Relaxed structures from a DFT study of W(CO)6 adsorbed on bare TiN(100)

They can include metastable forms and reference structures, such as a clean host or a free molecule. Learned potentials proposed many of the starting structures, and made any amorphous part.

A slab (C6N52O6Ti52W), relaxed in r2SCAN+rVV10 with the first 52 atoms held:
117
Lattice="10.77 0 0 0 10.77 0 0 0 27" pbc="T T F"
N 0 0 5
Ti 2.071 0.414 5
N 4.142 0.828 5
Ti 6.213 1.243 5
N 8.285 1.657 5
Ti 10.356 2.071 5
N 1.657 2.485 5
Ti 3.728 2.9 5
N 5.799 3.314 5
Ti 7.87 3.728 5
N 9.941 4.142 5
Ti 1.243 4.557 5
N 3.314 4.971 5
Ti 5.385 5.385 5
N 7.456 5.799 5
Ti 9.527 6.213 5
N 0.828 6.628 5
Ti 2.9 7.042 5
N 4.971 7.456 5
Ti 7.042 7.87 5
N 9.113 8.285 5
Ti 0.414 8.699 5
N 2.485 9.113 5
Ti 4.557 9.527 5
N 6.628 9.941 5
Ti 8.699 10.356 5
Ti 0 0 7.112
N 2.071 0.414 7.112
Ti 4.142 0.828 7.112
N 6.213 1.243 7.112
Ti 8.285 1.657 7.112
N 10.356 2.071 7.112
Ti 1.657 2.485 7.112
N 3.728 2.9 7.112
Ti 5.799 3.314 7.112
N 7.87 3.728 7.112
Ti 9.941 4.142 7.112
N 1.243 4.557 7.112
Ti 3.314 4.971 7.112
N 5.385 5.385 7.112
Ti 7.456 5.799 7.112
N 9.527 6.213 7.112
Ti 0.828 6.628 7.112
N 2.9 7.042 7.112
Ti 4.971 7.456 7.112
N 7.042 7.87 7.112
Ti 9.113 8.285 7.112
N 0.414 8.699 7.112
Ti 2.485 9.113 7.112
N 4.557 9.527 7.112
Ti 6.628 9.941 7.112
N 8.699 10.356 7.112
Ti 2.084 0.417 9.217
Ti 6.213 1.209 9.236
N 8.28 1.649 9.247
Ti 10.342 2.065 9.221
N 1.653 2.483 9.235
Ti 3.728 2.895 9.222
N 5.798 3.313 9.236
Ti 7.872 3.706 9.222
N 9.94 4.141 9.237
Ti 1.242 4.555 9.218
N 3.315 4.97 9.234
Ti 5.381 5.405 9.217
N 7.453 5.801 9.241
Ti 9.523 6.216 9.217
N 0.83 6.628 9.236
Ti 2.91 7.045 9.221
N 4.973 7.462 9.239
Ti 7.039 7.899 9.243
Ti 0.402 8.694 9.222
N 2.49 9.115 9.241
Ti 4.583 9.532 9.244
Ti 8.67 10.343 9.239
N 10.768 10.765 9.236
N 4.144 0.826 9.254
N 9.109 8.282 9.254
N 6.629 9.943 9.28
Ti 1.648 2.486 11.226
Ti 5.796 3.314 11.22
Ti 9.941 4.148 11.229
Ti 3.314 4.968 11.223
Ti 7.451 5.787 11.225
Ti 0.835 6.625 11.226
Ti 2.479 9.11 11.226
Ti 0.004 10.763 11.222
Ti 4.111 0.834 11.291
N 6.163 1.295 11.284
Ti 8.313 1.697 11.331
N 5.383 5.376 11.347
Ti 4.961 7.446 11.285
Ti 9.131 8.254 11.292
N 8.765 10.33 11.285
N 2.062 0.414 11.364
N 10.363 2.073 11.371
N 3.718 2.911 11.366
N 7.869 3.734 11.373
N 1.243 4.555 11.371
N 9.531 6.199 11.365
N 2.886 7.035 11.352
N 7.052 7.85 11.352
N 0.425 8.692 11.368
N 4.537 9.528 11.354
Ti 6.652 9.981 11.489
C 7.322 0.217 13.243
O 8.004 1.243 13.362
O 4.916 7.369 13.533
O 4.15 0.738 13.749
O 9.03 8.258 13.737
C 5.517 8.27 13.993
C 4.942 0.121 14.348
C 8.157 8.749 14.341
W 6.493 9.732 14.888
C 7.466 0.409 16.025
O 8.005 1.206 16.633
C 5.948 8.904 16.657
O 5.649 8.446 17.665

A slab (C6N52O6Ti52W), relaxed in r2SCAN+rVV10 with the first 52 atoms held:
117
Lattice="10.77 0 0 0 10.77 0 0 0 27" pbc="T T F"
N 0 0 5
Ti 2.071 0.414 5
N 4.142 0.828 5
Ti 6.213 1.243 5
N 8.285 1.657 5
Ti 10.356 2.071 5
N 1.657 2.485 5
Ti 3.728 2.9 5
N 5.799 3.314 5
Ti 7.87 3.728 5
N 9.941 4.142 5
Ti 1.243 4.557 5
N 3.314 4.971 5
Ti 5.385 5.385 5
N 7.456 5.799 5
Ti 9.527 6.213 5
N 0.828 6.628 5
Ti 2.9 7.042 5
N 4.971 7.456 5
Ti 7.042 7.87 5
N 9.113 8.285 5
Ti 0.414 8.699 5
N 2.485 9.113 5
Ti 4.557 9.527 5
N 6.628 9.941 5
Ti 8.699 10.356 5
Ti 0 0 7.112
N 2.071 0.414 7.112
Ti 4.142 0.828 7.112
N 6.213 1.243 7.112
Ti 8.285 1.657 7.112
N 10.356 2.071 7.112
Ti 1.657 2.485 7.112
N 3.728 2.9 7.112
Ti 5.799 3.314 7.112
N 7.87 3.728 7.112
Ti 9.941 4.142 7.112
N 1.243 4.557 7.112
Ti 3.314 4.971 7.112
N 5.385 5.385 7.112
Ti 7.456 5.799 7.112
N 9.527 6.213 7.112
Ti 0.828 6.628 7.112
N 2.9 7.042 7.112
Ti 4.971 7.456 7.112
N 7.042 7.87 7.112
Ti 9.113 8.285 7.112
N 0.414 8.699 7.112
Ti 2.485 9.113 7.112
N 4.557 9.527 7.112
Ti 6.628 9.941 7.112
N 8.699 10.356 7.112
Ti 2.083 0.419 9.222
Ti 6.217 1.214 9.243
N 8.282 1.651 9.239
Ti 10.346 2.068 9.221
N 1.656 2.485 9.236
Ti 3.732 2.897 9.218
N 5.802 3.312 9.241
Ti 7.874 3.708 9.217
N 9.941 4.143 9.234
Ti 1.243 4.558 9.218
N 3.316 4.971 9.237
Ti 5.383 5.407 9.222
N 7.457 5.8 9.236
Ti 9.527 6.218 9.221
N 0.832 6.63 9.235
Ti 2.913 7.048 9.221
N 4.975 7.463 9.247
Ti 7.043 7.904 9.236
Ti 0.402 8.696 9.217
N 2.487 9.118 9.236
Ti 4.585 9.54 9.239
Ti 8.672 10.351 9.245
N 10.766 10.768 9.241
N 4.146 0.831 9.254
N 9.112 8.287 9.254
N 6.627 9.94 9.28
Ti 0.006 0.003 11.226
Ti 1.65 2.488 11.226
Ti 5.804 3.326 11.225
Ti 9.941 4.145 11.223
Ti 3.315 4.964 11.229
Ti 7.459 5.799 11.221
Ti 0.837 6.627 11.226
Ti 2.481 9.12 11.222
Ti 4.125 0.859 11.292
Ti 8.294 1.667 11.285
N 7.873 3.737 11.347
Ti 4.942 7.416 11.331
N 7.092 7.818 11.284
Ti 9.144 8.279 11.291
N 4.49 9.553 11.284
N 2.061 0.421 11.368
N 6.204 1.262 11.352
N 10.369 2.078 11.353
N 3.724 2.914 11.365
N 1.243 4.558 11.371
N 5.386 5.379 11.373
N 9.537 6.202 11.365
N 2.892 7.04 11.371
N 0.423 8.699 11.364
N 8.719 10.355 11.354
Ti 6.603 9.901 11.489
C 5.934 8.895 13.243
O 5.251 7.87 13.361
O 8.339 1.743 13.533
O 4.227 0.851 13.74
O 9.107 8.373 13.745
C 7.739 0.841 13.993
C 5.1 0.36 14.343
C 8.316 8.989 14.346
W 6.766 10.147 14.889
C 5.8 8.695 16.025
O 5.267 7.893 16.632
C 7.314 0.2 16.659
O 7.617 0.655 17.667

A slab (C6N52O6Ti52W), relaxed in r2SCAN+rVV10 with the first 52 atoms held:
117
Lattice="10.77 0 0 0 10.77 0 0 0 27" pbc="T T F"
N 0 0 5
Ti 2.071 0.414 5
N 4.142 0.828 5
Ti 6.213 1.243 5
N 8.285 1.657 5
Ti 10.356 2.071 5
N 1.657 2.485 5
Ti 3.728 2.9 5
N 5.799 3.314 5
Ti 7.87 3.728 5
N 9.941 4.142 5
Ti 1.243 4.557 5
N 3.314 4.971 5
Ti 5.385 5.385 5
N 7.456 5.799 5
Ti 9.527 6.213 5
N 0.828 6.628 5
Ti 2.9 7.042 5
N 4.971 7.456 5
Ti 7.042 7.87 5
N 9.113 8.285 5
Ti 0.414 8.699 5
N 2.485 9.113 5
Ti 4.557 9.527 5
N 6.628 9.941 5
Ti 8.699 10.356 5
Ti 0 0 7.112
N 2.071 0.414 7.112
Ti 4.142 0.828 7.112
N 6.213 1.243 7.112
Ti 8.285 1.657 7.112
N 10.356 2.071 7.112
Ti 1.657 2.485 7.112
N 3.728 2.9 7.112
Ti 5.799 3.314 7.112
N 7.87 3.728 7.112
Ti 9.941 4.142 7.112
N 1.243 4.557 7.112
Ti 3.314 4.971 7.112
N 5.385 5.385 7.112
Ti 7.456 5.799 7.112
N 9.527 6.213 7.112
Ti 0.828 6.628 7.112
N 2.9 7.042 7.112
Ti 4.971 7.456 7.112
N 7.042 7.87 7.112
Ti 9.113 8.285 7.112
N 0.414 8.699 7.112
Ti 2.485 9.113 7.112
N 4.557 9.527 7.112
Ti 6.628 9.941 7.112
N 8.699 10.356 7.112
Ti 2.052 0.407 9.229
N 4.137 0.831 9.235
Ti 6.213 1.253 9.214
N 8.284 1.658 9.238
Ti 10.349 2.078 9.214
N 1.657 2.49 9.24
Ti 3.735 2.909 9.218
N 5.799 3.313 9.234
Ti 7.868 3.728 9.219
N 9.941 4.14 9.241
Ti 1.246 4.569 9.234
N 3.311 4.969 9.24
Ti 5.374 5.37 9.215
N 7.455 5.797 9.23
Ti 9.539 6.211 9.221
N 0.828 6.629 9.242
Ti 2.887 7.033 9.223
N 4.974 7.454 9.23
Ti 7.05 7.867 9.219
N 9.11 8.284 9.238
N 2.49 9.11 9.239
Ti 4.551 9.531 9.22
N 6.63 9.943 9.235
Ti 8.724 10.361 9.229
N 0.001 0.006 9.282
Ti 0.414 8.696 9.265
Ti 4.141 0.84 11.226
Ti 8.26 1.654 11.231
Ti 1.675 2.516 11.232
Ti 5.797 3.314 11.231
Ti 7.449 5.782 11.216
Ti 4.999 7.449 11.217
Ti 9.004 8.255 11.241
Ti 2.604 9.108 11.241
Ti 6.609 9.95 11.226
Ti 9.921 4.127 11.284
Ti 3.336 4.979 11.286
N 9.506 6.22 11.314
Ti 0.84 6.508 11.27
N 2.916 7.053 11.314
Ti 10.755 0.154 11.367
N 2.087 0.417 11.351
N 6.212 1.249 11.374
N 10.348 2.082 11.399
N 3.738 2.894 11.371
N 7.852 3.729 11.364
N 1.253 4.534 11.364
N 5.392 5.383 11.364
N 7.038 7.867 11.382
N 0.428 8.646 11.408
N 4.564 9.531 11.386
N 8.685 10.355 11.351
C 0.39 8.796 12.787
O 0.15 10.021 13.187
O 9.96 4.54 13.634
O 3.136 5.329 13.637
C 10.459 5.573 13.88
C 2.277 6.091 13.881
W 0.71 7.199 14.432
C 9.723 8.13 15.037
C 1.972 8.735 15.037
O 8.72 8.584 15.34
O 2.721 9.54 15.342
C 0.883 6.34 16.24
O 0.979 5.873 17.285

A slab (C6N52O6Ti52W), relaxed in rev-vdW-DF2 with the first 52 atoms held:
117
Lattice="10.7851 0 0 0 10.7851 0 0 0 27.0378" pbc="T T F"
N 0 0 5.007
Ti 2.074 0.415 5.007
N 4.148 0.829 5.007
Ti 6.222 1.245 5.007
N 8.297 1.659 5.007
Ti 10.37 2.074 5.007
N 1.659 2.489 5.007
Ti 3.733 2.904 5.007
N 5.807 3.319 5.007
Ti 7.881 3.733 5.007
N 9.955 4.148 5.007
Ti 1.245 4.563 5.007
N 3.319 4.978 5.007
Ti 5.393 5.393 5.007
N 7.466 5.807 5.007
Ti 9.54 6.222 5.007
N 0.829 6.637 5.007
Ti 2.904 7.052 5.007
N 4.978 7.466 5.007
Ti 7.052 7.881 5.007
N 9.126 8.297 5.007
Ti 0.415 8.711 5.007
N 2.489 9.126 5.007
Ti 4.563 9.54 5.007
N 6.637 9.955 5.007
Ti 8.711 10.37 5.007
Ti 0 0 7.122
N 2.074 0.415 7.122
Ti 4.148 0.829 7.122
N 6.222 1.245 7.122
Ti 8.297 1.659 7.122
N 10.37 2.074 7.122
Ti 1.659 2.489 7.122
N 3.733 2.904 7.122
Ti 5.807 3.319 7.122
N 7.881 3.733 7.122
Ti 9.955 4.148 7.122
N 1.245 4.563 7.122
Ti 3.319 4.978 7.122
N 5.393 5.393 7.122
Ti 7.466 5.807 7.122
N 9.54 6.222 7.122
Ti 0.829 6.637 7.122
N 2.904 7.052 7.122
Ti 4.978 7.466 7.122
N 7.052 7.881 7.122
Ti 9.126 8.297 7.122
N 0.415 8.711 7.122
Ti 2.489 9.126 7.122
N 4.563 9.54 7.122
Ti 6.637 9.955 7.122
N 8.711 10.37 7.122
Ti 2.085 0.418 9.226
Ti 6.223 1.212 9.247
Ti 10.355 2.068 9.231
N 1.655 2.486 9.248
Ti 3.734 2.899 9.229
N 5.807 3.317 9.249
Ti 7.884 3.712 9.232
Ti 1.244 4.561 9.226
N 3.319 4.977 9.247
Ti 5.389 5.412 9.227
Ti 9.537 6.225 9.226
N 0.832 6.637 9.249
Ti 2.914 7.055 9.23
N 4.98 7.473 9.25
Ti 0.405 8.706 9.23
Ti 8.683 10.359 9.25
N 10.783 10.781 9.249
N 4.15 0.827 9.265
N 8.292 1.652 9.256
N 9.954 4.147 9.25
N 7.464 5.809 9.253
Ti 7.047 7.909 9.252
N 9.122 8.294 9.265
N 2.493 9.128 9.253
Ti 4.588 9.545 9.254
N 6.638 9.956 9.294
Ti 1.651 2.489 11.239
Ti 5.804 3.318 11.234
Ti 9.956 4.154 11.243
Ti 3.318 4.974 11.237
Ti 7.462 5.797 11.238
Ti 0.837 6.634 11.239
Ti 2.483 9.124 11.239
Ti 0.003 10.778 11.236
Ti 4.118 0.837 11.298
N 6.172 1.294 11.306
Ti 8.324 1.698 11.337
Ti 4.967 7.455 11.296
Ti 9.144 8.266 11.298
N 8.775 10.344 11.307
N 2.065 0.414 11.377
N 10.378 2.076 11.385
N 3.723 2.914 11.38
N 7.88 3.74 11.386
N 1.244 4.561 11.386
N 5.39 5.384 11.362
N 9.545 6.208 11.379
N 2.891 7.045 11.367
N 7.062 7.862 11.371
N 0.425 8.704 11.381
N 4.543 9.543 11.373
Ti 6.659 9.991 11.487
C 7.337 0.224 13.274
O 8.02 1.253 13.389
O 4.917 7.37 13.566
O 4.128 0.747 13.811
O 9.061 8.25 13.801
C 5.524 8.28 14.018
C 4.935 0.125 14.398
C 8.178 8.754 14.392
W 6.504 9.75 14.917
C 7.465 0.408 16.073
O 7.997 1.205 16.705
C 5.951 8.916 16.687
O 5.647 8.456 17.701

A slab (C6N52O6Ti52W), relaxed in vdW-DF2 with the first 52 atoms held:
117
Lattice="11.0371 0 0 0 11.0371 0 0 0 27.6696" pbc="T T F"
N 0 0 5.124
Ti 2.122 0.424 5.124
N 4.245 0.849 5.124
Ti 6.367 1.274 5.124
N 8.491 1.698 5.124
Ti 10.613 2.122 5.124
N 1.698 2.547 5.124
Ti 3.821 2.972 5.124
N 5.943 3.396 5.124
Ti 8.065 3.821 5.124
N 10.188 4.245 5.124
Ti 1.274 4.67 5.124
N 3.396 5.094 5.124
Ti 5.519 5.519 5.124
N 7.641 5.943 5.124
Ti 9.763 6.367 5.124
N 0.849 6.792 5.124
Ti 2.972 7.217 5.124
N 5.094 7.641 5.124
Ti 7.217 8.065 5.124
N 9.339 8.491 5.124
Ti 0.424 8.915 5.124
N 2.547 9.339 5.124
Ti 4.67 9.763 5.124
N 6.792 10.188 5.124
Ti 8.915 10.613 5.124
Ti 0 0 7.288
N 2.122 0.424 7.288
Ti 4.245 0.849 7.288
N 6.367 1.274 7.288
Ti 8.491 1.698 7.288
N 10.613 2.122 7.288
Ti 1.698 2.547 7.288
N 3.821 2.972 7.288
Ti 5.943 3.396 7.288
N 8.065 3.821 7.288
Ti 10.188 4.245 7.288
N 1.274 4.67 7.288
Ti 3.396 5.094 7.288
N 5.519 5.519 7.288
Ti 7.641 5.943 7.288
N 9.763 6.367 7.288
Ti 0.849 6.792 7.288
N 2.972 7.217 7.288
Ti 5.094 7.641 7.288
N 7.217 8.065 7.288
Ti 9.339 8.491 7.288
N 0.424 8.915 7.288
Ti 2.547 9.339 7.288
N 4.67 9.763 7.288
Ti 6.792 10.188 7.288
N 8.915 10.613 7.288
Ti 2.139 0.429 9.442
Ti 3.823 2.966 9.449
Ti 1.273 4.67 9.443
Ti 5.515 5.543 9.449
Ti 9.759 6.359 9.437
Ti 0.422 8.909 9.44
N 4.246 0.847 9.489
Ti 6.369 1.232 9.483
N 8.485 1.693 9.492
Ti 10.594 2.119 9.45
N 1.694 2.545 9.475
N 5.943 3.395 9.478
Ti 8.068 3.789 9.454
N 10.185 4.243 9.478
N 3.398 5.093 9.475
N 7.637 5.944 9.482
N 0.852 6.792 9.475
Ti 2.989 7.221 9.453
N 5.095 7.647 9.481
Ti 7.197 8.099 9.473
N 9.334 8.487 9.484
N 2.554 9.342 9.48
Ti 4.7 9.768 9.485
N 6.793 10.19 9.506
Ti 8.875 10.616 9.467
N -0.001 11.033 9.474
Ti 1.68 2.547 11.508
Ti 5.94 3.395 11.505
Ti 10.188 4.263 11.516
Ti 3.393 5.085 11.508
Ti 7.637 5.935 11.51
Ti 0.857 6.794 11.509
Ti 9.356 8.463 11.517
Ti 2.542 9.338 11.508
N 8.981 10.579 11.548
Ti 0.007 11.021 11.499
N 2.109 0.424 11.627
Ti 4.201 0.866 11.577
N 6.314 1.323 11.558
Ti 8.538 1.744 11.642
N 3.807 2.985 11.633
N 1.272 4.67 11.64
N 5.516 5.51 11.624
N 9.768 6.36 11.64
N 2.957 7.211 11.628
Ti 5.084 7.622 11.588
N 7.235 8.055 11.646
N 0.429 8.907 11.639
N 4.651 9.765 11.631
N 10.616 2.123 11.651
N 8.065 3.824 11.654
Ti 6.811 10.206 11.766
C 7.443 0.137 13.66
O 8.165 1.151 13.707
O 5.073 7.622 13.916
O 4.133 0.812 14.059
C 5.587 8.54 14.468
C 4.893 0.201 14.726
O 9.205 8.472 15.044
C 8.226 9.033 15.324
W 6.434 10.097 15.427
C 7.308 0.669 16.519
O 7.782 1.548 17.087
C 5.663 9.412 17.224
O 5.234 9.053 18.236
